Relaxed surfaces of Pt5CdAs (P4/mmm)

Miller indices refer to the conventional cell with roughly a = 4.0 Å, c = 7.2 Å. A slab's termination, or an adsorbate's site, needn't be the most stable one. Unless it was free, the lattice is the bulk crystal's, which may come from another functional.

A (001) slab (4 As, 4 Cd and 20 Pt atoms), relaxed in r2SCAN:
28
Lattice="5.6292 0 0 0 5.6292 0 0 0 28.8374" pbc="T T F"
As 0 0 7.491
Pt 1.469 1.469 8.757
Pt 4.16 1.469 8.757
Pt 1.469 4.16 8.757
Pt 4.16 4.16 8.757
Pt 0 0 10.799
Cd 2.815 0 10.79
Cd 0 2.815 10.79
Pt 2.815 2.815 10.831
Pt 1.396 1.396 12.876
Pt 4.233 1.396 12.876
Pt 1.396 4.233 12.876
Pt 4.233 4.233 12.876
As 2.815 2.815 14.38
As 0 0 14.458
Pt 1.418 1.418 15.962
Pt 4.211 1.418 15.962
Pt 1.418 4.211 15.962
Pt 4.211 4.211 15.962
Pt 0 0 18.006
Cd 2.815 0 18.047
Cd 0 2.815 18.047
Pt 2.815 2.815 18.038
Pt 1.346 1.346 20.08
Pt 4.283 1.346 20.08
Pt 1.346 4.283 20.08
Pt 4.283 4.283 20.08
As 2.815 2.815 21.347

A (001) slab with CO added as an adsorbate (4 As, 1 C, 4 Cd, 1 O and 20 Pt atoms), relaxed in r2SCAN with the first 23 atoms held:
30
Lattice="5.6292 0 0 0 5.6292 0 0 0 28.8374" pbc="T T F"
As 0 0 6.241
Pt 1.469 1.469 7.507
Pt 4.16 1.469 7.507
Pt 1.469 4.16 7.507
Pt 4.16 4.16 7.507
Pt 0 0 9.549
Cd 2.815 0 9.54
Cd 0 2.815 9.54
Pt 2.815 2.815 9.581
Pt 1.396 1.396 11.626
Pt 4.233 1.396 11.626
Pt 1.396 4.233 11.626
Pt 4.233 4.233 11.626
As 2.815 2.815 13.13
As 0 0 13.208
Pt 1.418 1.418 14.712
Pt 4.211 1.418 14.712
Pt 1.418 4.211 14.712
Pt 4.211 4.211 14.712
Pt 0 0 16.756
Cd 2.815 0 16.797
Cd 0 2.815 16.797
Pt 2.815 2.815 16.788
Pt 1.364 4.276 18.807
Pt 4.266 4.276 18.807
Pt 1.404 1.393 18.92
Pt 4.225 1.392 18.92
As 2.815 2.977 20.249
C 0 1.05 20.314
O 0.001 0.859 21.464

A (001) slab with CO added as an adsorbate (4 As, 1 C, 4 Cd, 1 O and 20 Pt atoms), relaxed in r2SCAN with the first 23 atoms held:
30
Lattice="5.6292 0 0 0 5.6292 0 0 0 28.8374" pbc="T T F"
As 0 0 6.241
Pt 1.469 1.469 7.507
Pt 4.16 1.469 7.507
Pt 1.469 4.16 7.507
Pt 4.16 4.16 7.507
Pt 0 0 9.549
Cd 2.815 0 9.54
Cd 0 2.815 9.54
Pt 2.815 2.815 9.581
Pt 1.396 1.396 11.626
Pt 4.233 1.396 11.626
Pt 1.396 4.233 11.626
Pt 4.233 4.233 11.626
As 2.815 2.815 13.13
As 0 0 13.208
Pt 1.418 1.418 14.712
Pt 4.211 1.418 14.712
Pt 1.418 4.211 14.712
Pt 4.211 4.211 14.712
Pt 0 0 16.756
Cd 2.815 0 16.797
Cd 0 2.815 16.797
Pt 2.815 2.815 16.788
Pt 1.365 1.367 18.865
Pt 4.262 1.367 18.861
Pt 1.368 4.261 18.865
Pt 4.263 4.264 18.864
C 0.017 5.62 19.962
As 2.818 2.813 20.192
O 0.006 5.626 21.151
